Relaxed point defects in Zr3Pt3Sb4 (I-43d)

Each is one defect in a periodic cell, named by the atoms that it adds and removes. Nearby atoms may have rearranged, and its site needn't be the most stable one. Unless it was free, the lattice is the bulk crystal's, which may come from another functional.

Al in place of one Zr atom (AlPt48Sb64Zr47, charge -1), relaxed in r2SCAN:
160
Lattice="9.4469 9.4469 -9.4469 9.4469 9.4469 9.4469 9.4469 -9.4469 -9.4469" pbc="T T T"
Pt 17.697 0.003 -16.535
Zr 18.9 2.368 -15.378
Zr 16.527 -1.184 -14.161
Pt 16.52 3.541 -14.164
Sb 13.314 -0.851 -13.315
Zr 14.169 2.371 -12.976
Sb 17.386 1.504 -12.667
Sb 20.434 3.138 -12.703
Pt 12.989 -4.745 -11.785
Pt 15.349 -0.001 -11.807
Zr 17.732 4.708 -11.816
Pt 22.436 4.698 -11.835
Pt 12.989 4.753 -11.785
Sb 20.418 6.211 -10.967
Sb 10.957 -3.223 -10.947
Sb 17.37 -1.509 -10.934
Sb 10.986 6.308 -10.914
Zr 14.171 -2.372 -10.626
Pt 18.908 2.359 -10.643
Zr 14.195 7.116 -10.585
Zr 23.616 7.078 -10.639
Sb 13.318 0.849 -10.298
Sb 15.025 3.873 -10.299
Zr 21.251 3.539 -9.458
Pt 16.566 5.883 -9.467
Pt 21.256 8.257 -9.457
Zr 11.782 -5.949 -9.417
Pt 11.812 -1.183 -9.447
Zr 16.536 1.184 -9.45
Zr 11.818 3.549 -9.437
Pt 11.831 8.319 -9.288
Sb 10.257 -8.554 -8.603
Sb 10.305 0.852 -8.592
Sb 18.05 3.852 -8.597
Zr 9.443 -2.354 -8.278
Pt 14.172 2.363 -8.269
Zr 18.896 7.076 -8.266
Zr 9.452 7.081 -8.238
Sb 15.723 7.932 -7.979
Sb 12.666 -3.215 -7.933
Sb 15.681 -1.512 -7.931
Sb 12.656 6.218 -7.911
Sb 22.105 6.23 -7.936
Sb 25.118 7.934 -7.934
Pt 10.616 -4.702 -7.098
Pt 8.266 0.003 -7.086
Zr 12.999 0.002 -7.086
Pt 17.713 0.003 -7.085
Pt 10.616 4.701 -7.072
Pt 20.073 4.72 -7.084
Zr 15.324 4.76 -7.101
Pt 17.728 9.448 -7.086
Zr 22.439 9.449 -7.086
Al 12.99 9.452 -7.082
Sb 12.659 -6.213 -6.259
Sb 15.68 1.514 -6.238
Sb 12.667 3.219 -6.236
Sb 22.104 3.217 -6.233
Sb 15.724 10.963 -6.191
Sb 25.118 10.961 -6.236
Pt 14.144 7.246 -5.957
Pt 14.172 -2.36 -5.9
Zr 9.443 2.356 -5.889
Zr 18.887 2.365 -5.906
Pt 23.613 7.077 -5.896
Zr 18.897 11.821 -5.902
Sb 8.586 -3.877 -5.576
Sb 10.303 -0.85 -5.577
Sb 8.58 5.559 -5.565
Sb 18.035 5.582 -5.582
Sb 10.254 8.558 -5.568
Sb 19.755 8.602 -5.569
Pt 11.835 10.577 -4.889
Zr 11.782 5.953 -4.755
Zr 11.818 -3.544 -4.734
Zr 7.086 -1.195 -4.73
Zr 16.536 -1.179 -4.721
Pt 11.814 1.185 -4.724
Pt 7.068 3.536 -4.712
Pt 16.515 3.558 -4.73
Zr 21.254 5.898 -4.714
Zr 16.524 8.291 -4.72
Pt 21.26 10.639 -4.714
Pt 16.563 13.014 -4.703
Sb 5.575 -3.862 -3.864
Sb 13.318 -0.849 -3.871
Sb 5.563 5.563 -3.852
Sb 14.992 5.618 -3.947
Sb 13.314 8.623 -3.856
Zr 14.196 11.781 -3.584
Pt 9.459 -2.376 -3.548
Zr 4.711 2.352 -3.533
Zr 14.171 2.375 -3.542
Pt 9.41 7.069 -3.519
Pt 18.901 7.08 -3.543
Sb 7.938 1.51 -3.208
Sb 17.368 1.514 -3.236
Sb 10.958 3.224 -3.222
Sb 20.401 3.216 -3.214
Sb 17.393 10.966 -3.198
Sb 20.419 12.682 -3.203
Pt 5.91 -0.014 -2.384
Zr 10.625 0 -2.362
Pt 15.349 0.001 -2.363
Zr 17.697 4.731 -2.38
Pt 12.988 4.751 -2.388
Zr 10.643 9.432 -2.398
Zr 20.072 9.447 -2.362
Zr 17.733 14.188 -2.354
Zr 8.251 4.718 -2.345
Pt 15.357 9.46 -2.34
Sb 7.948 -1.516 -1.524
Sb 17.387 -1.5 -1.502
Sb 10.952 6.232 -1.509
Sb 17.388 7.941 -1.514
Pt 9.455 2.369 -1.179
Pt 18.857 2.381 -1.204
Zr 14.158 7.098 -1.188
Pt 18.907 11.824 -1.174
Sb 3.87 0.826 -0.866
Sb 13.314 0.852 -0.855
Sb 15.006 3.888 -0.87
Sb 13.306 10.294 -0.853
Sb 15.02 13.313 -0.858
Sb 5.544 3.834 -0.776
Zr 7.078 1.158 -0.003
Zr 16.527 1.19 -0.011
Zr 11.806 3.553 -0.01
Pt 7.07 5.892 0.007
Pt 16.517 5.914 -0.013
Pt 11.802 8.262 0
Zr 16.534 10.646 0.005
Pt 16.522 15.355 -0.007
Sb 10.309 0.848 0.847
Sb 18.026 3.89 0.841
Sb 10.3 10.294 0.847
Sb 8.587 3.867 0.859
Sb 18.032 13.325 0.853
Pt 4.7 2.204 1.235
Pt 14.165 2.372 1.173
Zr 9.44 7.085 1.187
Pt 14.164 11.807 1.18
Sb 12.655 6.234 1.511
Sb 15.677 7.942 1.509
Zr 5.878 4.689 2.378
Pt 10.626 4.726 2.361
Zr 15.34 4.724 2.361
Zr 12.985 9.448 2.361
Zr 15.341 14.171 2.361
Sb 12.659 3.221 3.215
Sb 15.676 10.952 3.216
Pt 14.165 7.089 3.544
Sb 8.605 5.597 3.875
Sb 10.298 8.605 3.879
Zr 11.805 5.912 4.735
Pt 11.806 10.634 4.724
Sb 5.58 5.579 5.578
Sb 13.306 8.6 5.577
Pt 9.46 7.091 5.921
Zr 10.643 9.464 7.122

Mg in place of one Zr atom (MgPt48Sb64Zr47, charge -2), relaxed in r2SCAN:
160
Lattice="9.4469 9.4469 -9.4469 9.4469 9.4469 9.4469 9.4469 -9.4469 -9.4469" pbc="T T T"
Pt 17.704 0 -16.534
Zr 18.915 2.351 -15.37
Zr 16.536 -1.189 -14.164
Pt 16.533 3.536 -14.171
Zr 14.177 2.363 -12.985
Sb 17.384 1.499 -12.665
Sb 20.409 3.214 -12.664
Pt 12.982 -4.722 -11.802
Pt 15.347 -0.003 -11.807
Pt 12.999 4.733 -11.811
Zr 17.73 4.715 -11.82
Pt 22.446 4.716 -11.808
Sb 10.961 6.232 -10.953
Sb 20.413 6.226 -10.961
Sb 17.37 -1.511 -10.94
Zr 14.168 -2.367 -10.622
Pt 18.898 2.352 -10.634
Zr 14.166 7.102 -10.597
Zr 23.624 7.084 -10.63
Sb 13.313 0.851 -10.302
Sb 15.026 3.87 -10.302
Zr 21.256 3.534 -9.453
Pt 16.557 5.885 -9.462
Pt 11.768 8.286 -9.462
Pt 21.259 8.262 -9.452
Zr 11.812 -5.938 -9.431
Pt 11.808 -1.182 -9.447
Zr 16.531 1.181 -9.45
Zr 11.821 3.56 -9.436
Sb 10.275 -8.573 -8.608
Sb 10.305 0.854 -8.59
Sb 8.593 3.878 -8.59
Sb 18.051 3.857 -8.598
Sb 19.752 10.294 -8.597
Zr 9.446 -2.361 -8.272
Pt 14.166 2.36 -8.268
Zr 18.889 7.077 -8.27
Zr 9.467 7.096 -8.246
Sb 15.707 7.925 -7.961
Sb 12.662 -3.219 -7.94
Sb 15.68 -1.51 -7.932
Sb 22.107 6.231 -7.939
Sb 12.644 6.261 -7.931
Sb 25.125 7.936 -7.935
Pt 10.624 -4.717 -7.095
Pt 8.267 0.001 -7.086
Zr 12.992 0.001 -7.086
Pt 17.714 0.002 -7.086
Pt 10.623 4.714 -7.075
Zr 15.345 4.744 -7.105
Pt 20.077 4.72 -7.087
Pt 17.723 9.447 -7.086
Zr 22.439 9.448 -7.086
Mg 12.99 9.452 -7.083
Sb 6.231 1.502 -6.229
Sb 15.679 1.51 -6.238
Sb 12.663 3.221 -6.23
Sb 22.111 3.219 -6.232
Sb 15.707 10.967 -6.208
Sb 25.125 10.957 -6.236
Sb 12.648 12.636 -6.239
Pt 14.166 -2.359 -5.902
Zr 9.445 2.36 -5.895
Zr 18.893 2.364 -5.909
Pt 14.209 7.071 -5.925
Pt 23.613 7.082 -5.901
Zr 18.889 11.817 -5.898
Sb 8.594 -3.879 -5.58
Sb 10.303 -0.853 -5.58
Sb 8.586 5.563 -5.563
Sb 18.038 5.577 -5.585
Sb 10.273 8.573 -5.563
Sb 19.75 8.6 -5.572
Zr 11.822 -3.558 -4.735
Zr 7.086 -1.192 -4.725
Zr 16.53 -1.178 -4.722
Pt 11.809 1.182 -4.724
Pt 7.074 3.533 -4.718
Pt 16.526 3.548 -4.736
Zr 11.812 5.94 -4.742
Zr 21.249 5.906 -4.722
Zr 16.51 8.281 -4.736
Pt 11.77 10.609 -4.712
Pt 21.261 10.632 -4.72
Pt 16.555 13.009 -4.71
Sb 5.586 -3.869 -3.872
Sb 13.312 -0.851 -3.868
Sb 5.569 5.568 -3.867
Sb 15.02 5.577 -3.873
Sb 13.328 8.603 -3.899
Sb 22.761 8.594 -3.87
Zr 14.166 11.792 -3.571
Pt 9.456 -2.37 -3.55
Zr 4.709 2.349 -3.52
Zr 14.167 2.368 -3.545
Pt 9.419 7.073 -3.522
Pt 18.891 7.085 -3.547
Sb 7.932 1.505 -3.207
Sb 17.368 1.514 -3.23
Sb 10.949 3.215 -3.218
Sb 20.401 3.217 -3.217
Sb 17.388 10.968 -3.203
Sb 20.414 12.667 -3.209
Pt 5.904 -0.012 -2.371
Zr 10.618 -0.002 -2.361
Pt 15.347 0.001 -2.363
Zr 8.253 4.714 -2.352
Pt 12.981 4.725 -2.37
Zr 17.7 4.734 -2.372
Zr 10.625 9.428 -2.383
Zr 20.066 9.448 -2.364
Pt 15.351 9.456 -2.353
Zr 17.731 14.18 -2.353
Sb 7.943 -1.52 -1.52
Sb 17.386 -1.497 -1.505
Sb 10.953 6.23 -1.507
Sb 20.396 6.231 -1.505
Sb 17.381 7.943 -1.515
Pt 9.444 2.361 -1.175
Pt 18.868 2.374 -1.201
Zr 14.156 7.098 -1.2
Pt 18.904 11.816 -1.172
Sb 13.315 0.853 -0.853
Sb 5.571 3.872 -0.85
Sb 15.013 3.881 -0.856
Sb 13.312 10.3 -0.856
Sb 15.031 13.316 -0.85
Sb 3.883 0.844 -0.823
Zr 7.063 1.165 0.013
Zr 16.537 1.192 -0.008
Zr 11.8 3.543 -0.004
Pt 7.081 5.9 0.013
Pt 16.523 5.914 -0.006
Pt 11.81 8.263 0.002
Zr 16.534 10.641 0.001
Pt 16.535 15.358 -0.002
Sb 18.033 3.883 0.84
Sb 10.302 10.293 0.849
Sb 8.59 3.868 0.862
Pt 4.764 2.376 1.202
Pt 14.166 2.365 1.179
Zr 9.446 7.084 1.188
Pt 14.17 11.807 1.183
Sb 12.662 6.229 1.509
Sb 15.679 7.943 1.507
Zr 5.898 4.704 2.382
Pt 10.63 4.725 2.363
Zr 15.35 4.72 2.36
Zr 12.992 9.448 2.361
Zr 15.35 14.172 2.362
Sb 12.662 3.218 3.217
Pt 14.171 7.087 3.542
Sb 8.606 5.59 3.875
Sb 10.3 8.603 3.875
Zr 11.811 5.915 4.728
Pt 11.813 10.631 4.721
Sb 5.58 5.579 5.579
Sb 13.311 8.593 5.58
Pt 9.45 7.096 5.912
Zr 10.625 9.466 7.105

Ga in place of one Sb atom (GaPt48Sb63Zr48, charge -2), relaxed in r2SCAN:
160
Lattice="9.4469 9.4469 -9.4469 9.4469 9.4469 9.4469 9.4469 -9.4469 -9.4469" pbc="T T T"
Pt 17.729 0.003 -16.59
Sb 15.693 1.493 -15.689
Zr 18.941 2.293 -15.491
Zr 16.534 -1.188 -14.178
Pt 16.553 3.526 -14.191
Sb 13.316 -0.856 -13.313
Sb 15.042 5.56 -13.332
Zr 14.186 2.351 -13.006
Sb 17.391 1.496 -12.676
Sb 20.398 3.242 -12.66
Pt 12.976 -4.744 -11.787
Pt 15.349 -0.001 -11.807
Pt 13.005 4.712 -11.828
Zr 17.722 4.718 -11.823
Pt 22.445 4.728 -11.802
Sb 17.376 -1.511 -10.954
Sb 10.974 6.22 -10.973
Sb 20.41 6.233 -10.954
Sb 17.384 7.932 -10.958
Sb 10.946 -3.233 -10.947
Zr 14.164 -2.377 -10.621
Pt 18.895 2.357 -10.632
Zr 14.163 7.085 -10.629
Zr 23.625 7.093 -10.614
Sb 13.312 0.847 -10.301
Sb 15.028 3.871 -10.303
Zr 16.531 1.185 -9.454
Zr 11.805 3.552 -9.45
Zr 11.741 -6.05 -9.398
Pt 11.804 -1.187 -9.447
Zr 21.256 3.538 -9.449
Pt 16.534 5.904 -9.445
Pt 11.751 8.278 -9.445
Pt 21.255 8.265 -9.442
Sb 10.303 0.85 -8.592
Sb 8.6 3.883 -8.594
Sb 18.037 3.867 -8.597
Ga 10.284 10.278 -8.612
Sb 19.749 10.298 -8.593
Zr 9.445 -2.368 -8.27
Pt 14.165 2.363 -8.27
Zr 18.887 7.083 -8.265
Zr 9.462 7.17 -8.274
Sb 12.686 -3.215 -7.944
Sb 15.686 -1.509 -7.932
Sb 12.649 6.242 -7.95
Sb 22.099 6.228 -7.93
Sb 15.666 7.948 -7.948
Sb 25.12 7.92 -7.922
Zr 12.849 9.496 -7.154
Pt 10.642 -4.703 -7.109
Pt 8.267 0.002 -7.085
Zr 12.994 -0.003 -7.084
Pt 17.715 0.007 -7.086
Pt 10.622 4.731 -7.076
Zr 15.329 4.738 -7.095
Pt 20.069 4.717 -7.083
Pt 17.71 9.448 -7.09
Zr 22.453 9.444 -7.089
Sb 12.65 -6.242 -6.241
Sb 6.231 1.502 -6.227
Sb 15.677 1.512 -6.238
Sb 12.656 3.223 -6.236
Sb 22.102 3.213 -6.224
Sb 15.683 10.946 -6.205
Pt 14.174 -2.356 -5.897
Zr 9.442 2.369 -5.905
Zr 18.891 2.358 -5.89
Pt 14.15 7.106 -5.918
Pt 23.607 7.067 -5.89
Zr 18.892 11.809 -5.902
Sb 8.61 -3.883 -5.583
Sb 10.302 -0.848 -5.577
Sb 8.581 5.576 -5.574
Sb 18.036 5.577 -5.576
Sb 10.281 8.614 -5.597
Sb 19.745 8.595 -5.579
Zr 11.813 -3.542 -4.729
Zr 7.086 -1.193 -4.726
Zr 16.541 -1.172 -4.716
Pt 11.808 1.187 -4.726
Pt 7.078 3.535 -4.718
Pt 16.513 3.554 -4.736
Zr 11.803 5.931 -4.734
Zr 21.247 5.891 -4.708
Zr 16.517 8.267 -4.73
Pt 11.785 10.643 -4.699
Pt 21.26 10.623 -4.729
Pt 16.538 12.995 -4.72
Sb 3.87 -0.865 -3.868
Sb 13.313 -0.846 -3.868
Sb 5.565 5.56 -3.853
Sb 15.011 5.591 -3.885
Sb 13.309 8.612 -3.88
Sb 15.031 15.026 -3.865
Pt 9.452 -2.362 -3.544
Zr 4.713 2.355 -3.519
Zr 14.171 2.365 -3.539
Pt 9.443 7.089 -3.544
Pt 18.896 7.086 -3.543
Zr 14.164 11.812 -3.544
Sb 7.933 1.503 -3.209
Sb 17.364 1.524 -3.222
Sb 10.954 3.219 -3.218
Sb 20.392 3.205 -3.202
Sb 17.382 10.961 -3.209
Sb 20.411 12.654 -3.217
Pt 5.9 -0.005 -2.356
Zr 10.628 0.001 -2.36
Pt 15.352 -0.007 -2.362
Zr 8.261 4.721 -2.361
Pt 12.985 4.731 -2.369
Zr 17.714 4.715 -2.361
Zr 10.619 9.444 -2.368
Zr 20.07 9.439 -2.364
Pt 15.347 9.451 -2.36
Zr 17.729 14.178 -2.354
Sb 17.387 -1.505 -1.505
Sb 10.953 6.233 -1.509
Sb 17.381 7.94 -1.517
Pt 18.898 2.304 -1.165
Pt 9.45 2.361 -1.18
Zr 14.168 7.086 -1.187
Pt 18.9 11.808 -1.178
Sb 15.025 3.875 -0.864
Sb 3.849 0.83 -0.832
Sb 13.329 0.849 -0.844
Sb 5.568 3.865 -0.834
Sb 13.314 10.299 -0.849
Sb 15.027 13.316 -0.845
Zr 7.081 1.181 -0.001
Zr 16.62 1.173 0.015
Zr 11.817 3.537 -0.006
Pt 7.087 5.902 0.006
Pt 16.539 5.902 -0.003
Pt 11.809 8.265 0.001
Zr 16.535 10.638 0.002
Pt 16.534 15.354 -0.004
Sb 18.058 3.851 0.833
Sb 8.595 3.87 0.855
Sb 10.304 10.298 0.853
Pt 4.747 2.336 1.198
Pt 14.179 2.369 1.177
Zr 9.449 7.086 1.188
Pt 14.168 11.806 1.188
Sb 12.662 6.228 1.507
Sb 15.686 7.936 1.504
Zr 5.897 4.716 2.366
Pt 10.633 4.718 2.361
Zr 15.368 4.711 2.356
Zr 12.99 9.442 2.371
Zr 15.348 14.171 2.365
Sb 12.668 3.211 3.211
Pt 14.177 7.08 3.538
Sb 8.6 5.576 3.869
Sb 10.299 8.605 3.884
Zr 11.812 5.911 4.725
Pt 11.819 10.624 4.733
Pt 9.442 7.085 5.908
Zr 10.614 9.46 7.172

Ga in place of one Sb atom (GaPt48Sb63Zr48), relaxed in r2SCAN:
160
Lattice="9.4469 9.4469 -9.4469 9.4469 9.4469 9.4469 9.4469 -9.4469 -9.4469" pbc="T T T"
Pt 17.746 0.094 -16.565
Zr 18.815 2.357 -15.323
Zr 16.54 -1.174 -14.169
Pt 16.516 3.547 -14.164
Zr 14.157 2.362 -12.982
Sb 17.367 1.511 -12.651
Sb 20.411 3.197 -12.671
Pt 12.996 -4.714 -11.824
Pt 15.344 -0.006 -11.805
Pt 12.988 4.724 -11.805
Zr 17.718 4.723 -11.808
Pt 22.438 4.716 -11.815
Sb 20.41 6.226 -10.961
Sb 10.98 6.256 -10.941
Zr 14.17 -2.362 -10.623
Pt 18.897 2.357 -10.632
Zr 14.171 7.093 -10.616
Zr 23.622 7.088 -10.621
Sb 13.312 0.845 -10.295
Sb 15.019 3.871 -10.295
Zr 11.806 -5.88 -9.526
Zr 21.255 3.538 -9.454
Pt 16.537 5.9 -9.452
Pt 11.803 -1.188 -9.444
Zr 16.531 1.18 -9.443
Zr 11.805 3.535 -9.448
Pt 11.773 8.295 -9.352
Pt 21.254 8.264 -9.449
Ga 9.907 9.906 -8.986
Sb 10.297 0.846 -8.595
Sb 8.591 3.873 -8.59
Sb 18.042 3.867 -8.599
Zr 9.439 -2.375 -8.265
Pt 14.172 2.353 -8.263
Zr 18.895 7.083 -8.267
Zr 9.453 7.061 -8.207
Sb 12.643 -3.226 -7.93
Sb 15.678 -1.514 -7.932
Sb 12.663 6.213 -7.937
Sb 22.111 6.235 -7.938
Sb 15.69 7.923 -7.936
Sb 25.154 7.95 -7.913
Pt 10.604 -4.758 -7.105
Pt 8.265 -0.006 -7.087
Zr 12.991 -0.007 -7.085
Pt 17.714 -0.002 -7.085
Pt 10.632 4.7 -7.069
Zr 15.353 4.709 -7.083
Pt 20.074 4.723 -7.093
Zr 13.018 9.366 -7.09
Pt 17.708 9.45 -7.09
Zr 22.436 9.447 -7.088
Sb 12.616 -6.275 -6.276
Sb 15.683 1.504 -6.224
Sb 12.668 3.201 -6.226
Sb 22.113 3.224 -6.245
Sb 15.67 10.96 -6.248
Sb 25.111 10.954 -6.228
Sb 22.092 12.668 -6.223
Pt 14.164 -2.367 -5.902
Zr 9.446 2.35 -5.9
Zr 18.893 2.358 -5.904
Pt 14.178 7.069 -5.897
Pt 23.617 7.09 -5.904
Zr 18.887 11.809 -5.904
Sb 8.591 -3.879 -5.579
Sb 10.299 -0.858 -5.577
Sb 8.6 5.566 -5.564
Sb 18.042 5.57 -5.578
Sb 10.279 8.601 -5.622
Sb 19.741 8.6 -5.579
Pt 11.788 10.605 -4.76
Zr 11.799 -3.56 -4.736
Zr 7.084 -1.184 -4.721
Zr 16.535 -1.179 -4.716
Pt 11.807 1.173 -4.72
Pt 7.082 3.538 -4.725
Pt 16.534 3.54 -4.724
Zr 11.802 5.905 -4.718
Zr 21.256 5.916 -4.736
Zr 16.532 8.266 -4.723
Pt 21.249 10.629 -4.72
Pt 16.526 12.989 -4.731
Sb 5.571 -3.864 -3.863
Sb 13.321 -0.854 -3.865
Sb 3.88 -0.845 -3.877
Sb 5.587 5.581 -3.877
Sb 15.031 5.567 -3.861
Sb 13.312 8.593 -3.876
Sb 22.76 8.598 -3.872
Sb 15.02 15.016 -3.875
Zr 14.156 11.799 -3.565
Pt 9.447 -2.37 -3.544
Zr 4.727 2.355 -3.545
Zr 14.169 2.359 -3.541
Pt 9.451 7.096 -3.547
Pt 18.887 7.088 -3.546
Sb 7.93 1.505 -3.213
Sb 17.395 1.532 -3.188
Sb 10.956 3.209 -3.212
Sb 20.405 3.22 -3.23
Sb 17.375 10.961 -3.217
Sb 20.402 12.668 -3.211
Zr 10.621 -0.006 -2.362
Pt 15.36 -0.001 -2.357
Zr 8.269 4.726 -2.363
Pt 12.987 4.723 -2.363
Zr 17.727 4.724 -2.353
Zr 10.624 9.439 -2.373
Pt 15.347 9.446 -2.368
Zr 20.065 9.448 -2.362
Zr 17.718 14.174 -2.357
Pt 5.896 0.005 -2.346
Sb 7.935 -1.511 -1.513
Sb 17.391 -1.501 -1.5
Sb 10.954 6.229 -1.512
Sb 20.405 6.239 -1.522
Sb 7.934 7.936 -1.509
Sb 17.378 7.938 -1.511
Pt 9.441 2.36 -1.181
Zr 14.172 7.083 -1.178
Pt 18.891 11.809 -1.181
Pt 18.986 2.326 -1.148
Sb 13.318 0.853 -0.852
Sb 5.57 3.869 -0.853
Sb 13.316 10.295 -0.859
Sb 15.027 13.324 -0.855
Sb 3.821 0.829 -0.844
Sb 15.016 3.883 -0.845
Zr 7.074 1.185 -0.007
Zr 16.509 1.239 0.009
Zr 11.796 3.542 0
Pt 7.08 5.903 0
Pt 16.546 5.898 0.007
Pt 11.806 8.263 -0.006
Zr 16.532 10.63 -0.005
Pt 16.535 15.361 0
Sb 10.297 0.849 0.849
Sb 18.047 3.824 0.833
Sb 8.586 3.871 0.852
Sb 10.301 10.294 0.85
Pt 4.689 2.341 1.159
Pt 14.148 2.376 1.188
Zr 9.442 7.085 1.182
Pt 14.173 11.806 1.174
Sb 12.652 6.234 1.51
Sb 15.68 7.935 1.506
Zr 5.878 4.711 2.352
Pt 10.618 4.725 2.361
Zr 15.342 4.727 2.355
Zr 12.993 9.448 2.351
Zr 15.344 14.169 2.36
Sb 15.682 10.952 3.21
Pt 14.169 7.083 3.541
Sb 8.59 5.58 3.876
Sb 10.301 8.595 3.876
Zr 11.806 5.909 4.724
Pt 11.823 10.635 4.703
Pt 9.445 7.086 5.918
Zr 10.68 9.455 7.064

Ni in place of one Pt atom (NiPt47Sb64Zr48), relaxed in r2SCAN:
160
Lattice="9.4469 9.4469 -9.4469 9.4469 9.4469 9.4469 9.4469 -9.4469 -9.4469" pbc="T T T"
Pt 17.714 -0.001 -16.532
Zr 18.899 2.36 -15.349
Zr 16.523 -1.185 -14.172
Pt 16.532 3.539 -14.175
Sb 15.025 5.568 -13.319
Zr 14.159 2.356 -13.003
Sb 17.378 1.51 -12.662
Sb 20.407 3.211 -12.662
Pt 12.992 -4.726 -11.805
Pt 15.343 -0.002 -11.816
Pt 12.988 4.718 -11.81
Zr 17.711 4.727 -11.807
Pt 22.436 4.726 -11.809
Sb 10.958 -3.22 -10.954
Sb 17.379 -1.508 -10.96
Sb 10.961 6.23 -10.954
Sb 17.375 7.934 -10.957
Sb 20.399 6.231 -10.947
Zr 14.172 -2.364 -10.626
Pt 18.891 2.362 -10.628
Zr 14.18 7.076 -10.622
Zr 23.607 7.09 -10.615
Sb 13.318 0.851 -10.302
Sb 15.022 3.87 -10.302
Zr 11.816 -5.92 -9.442
Pt 11.809 -1.182 -9.449
Zr 16.535 1.181 -9.448
Zr 11.803 3.541 -9.448
Zr 21.249 3.542 -9.446
Pt 16.52 5.908 -9.439
Pt 11.824 8.264 -9.443
Pt 21.234 8.277 -9.435
Sb 8.595 -5.576 -8.593
Sb 10.302 0.85 -8.595
Sb 8.594 3.876 -8.594
Sb 18.038 3.875 -8.594
Sb 10.307 10.293 -8.593
Sb 19.636 10.248 -8.55
Zr 9.448 -2.365 -8.263
Pt 14.171 2.362 -8.267
Zr 9.451 7.086 -8.267
Zr 18.867 7.106 -8.23
Sb 12.659 -3.215 -7.936
Sb 15.684 -1.514 -7.936
Sb 12.677 6.239 -7.934
Sb 22.09 6.244 -7.929
Sb 25.125 7.935 -7.934
Sb 15.796 7.976 -7.891
Pt 10.634 -4.73 -7.083
Pt 8.268 -0.001 -7.086
Zr 12.993 0.003 -7.085
Pt 17.714 -0.001 -7.085
Pt 10.635 4.731 -7.089
Zr 15.349 4.719 -7.088
Pt 20.071 4.725 -7.081
Ni 17.714 9.445 -7.089
Zr 13.017 9.45 -7.085
Zr 22.415 9.45 -7.086
Sb 15.797 10.91 -6.281
Sb 6.237 1.508 -6.232
Sb 15.684 1.507 -6.233
Sb 12.659 3.218 -6.232
Sb 22.106 3.218 -6.232
Sb 25.125 10.953 -6.235
Pt 14.171 -2.364 -5.902
Zr 9.448 2.364 -5.905
Zr 18.896 2.361 -5.904
Pt 14.194 7.098 -5.915
Pt 23.603 7.09 -5.901
Zr 18.87 11.786 -5.941
Sb 8.598 -3.877 -5.576
Sb 10.297 -0.851 -5.573
Sb 8.599 5.576 -5.577
Sb 18.049 5.576 -5.572
Sb 10.302 8.6 -5.576
Sb 19.631 8.642 -5.617
Zr 11.811 -3.54 -4.72
Zr 7.081 -1.183 -4.725
Zr 16.528 -1.181 -4.721
Pt 11.807 1.18 -4.723
Pt 7.089 3.544 -4.723
Pt 16.535 3.545 -4.725
Zr 11.823 5.92 -4.727
Zr 21.25 5.913 -4.713
Zr 16.555 8.301 -4.746
Pt 11.821 10.629 -4.728
Pt 21.231 10.616 -4.738
Pt 16.521 12.983 -4.735
Sb 13.314 -0.851 -3.868
Sb 5.577 5.575 -3.87
Sb 15.033 5.583 -3.872
Sb 13.331 8.603 -3.881
Sb 22.743 8.599 -3.874
Sb 15.027 15.021 -3.868
Pt 9.446 -2.364 -3.541
Zr 4.726 2.36 -3.541
Zr 14.172 2.363 -3.544
Pt 9.448 7.088 -3.545
Pt 18.905 7.095 -3.548
Zr 14.179 11.816 -3.548
Sb 7.934 1.511 -3.21
Sb 17.379 1.512 -3.209
Sb 10.958 3.214 -3.216
Sb 20.407 3.209 -3.209
Sb 17.376 10.964 -3.214
Sb 20.399 12.657 -3.224
Pt 5.906 -0.005 -2.365
Zr 10.621 -0.001 -2.36
Pt 15.344 0.004 -2.356
Zr 8.274 4.724 -2.362
Pt 12.992 4.723 -2.367
Zr 17.72 4.729 -2.362
Zr 10.625 9.446 -2.365
Zr 20.068 9.439 -2.361
Pt 15.354 9.452 -2.362
Zr 17.711 14.174 -2.364
Sb 17.379 -1.507 -1.508
Sb 10.96 6.233 -1.514
Sb 17.382 7.94 -1.511
Pt 9.461 2.349 -1.174
Pt 18.895 2.358 -1.178
Zr 14.174 7.086 -1.182
Pt 18.894 11.809 -1.182
Sb 5.582 3.863 -0.85
Sb 15.019 3.871 -0.851
Sb 13.318 10.299 -0.854
Sb 3.889 0.844 -0.843
Sb 13.301 0.848 -0.85
Sb 15.02 13.325 -0.849
Zr 7.115 1.145 0.025
Zr 16.531 1.185 0.003
Zr 11.796 3.536 -0.009
Pt 7.085 5.901 -0.001
Pt 16.533 5.902 -0.002
Pt 11.81 8.266 -0.003
Zr 16.535 10.631 0.003
Pt 16.53 15.353 0.002
Sb 8.597 3.871 0.847
Sb 10.302 10.296 0.852
Pt 4.747 2.347 1.193
Pt 14.156 2.356 1.179
Zr 9.447 7.085 1.181
Pt 14.17 11.811 1.181
Sb 12.659 6.235 1.51
Sb 15.683 7.934 1.51
Zr 5.903 4.718 2.367
Pt 10.625 4.725 2.354
Zr 15.346 4.715 2.359
Zr 12.993 9.451 2.362
Zr 15.346 14.17 2.366
Sb 3.23 3.212 3.212
Sb 12.642 3.207 3.207
Pt 14.17 7.082 3.544
Sb 8.596 5.57 3.871
Sb 10.297 8.596 3.873
Zr 11.81 5.905 4.724
Pt 11.808 10.628 4.724
Sb 13.313 8.595 5.577
Pt 9.444 7.083 5.906
Zr 10.625 9.439 7.09
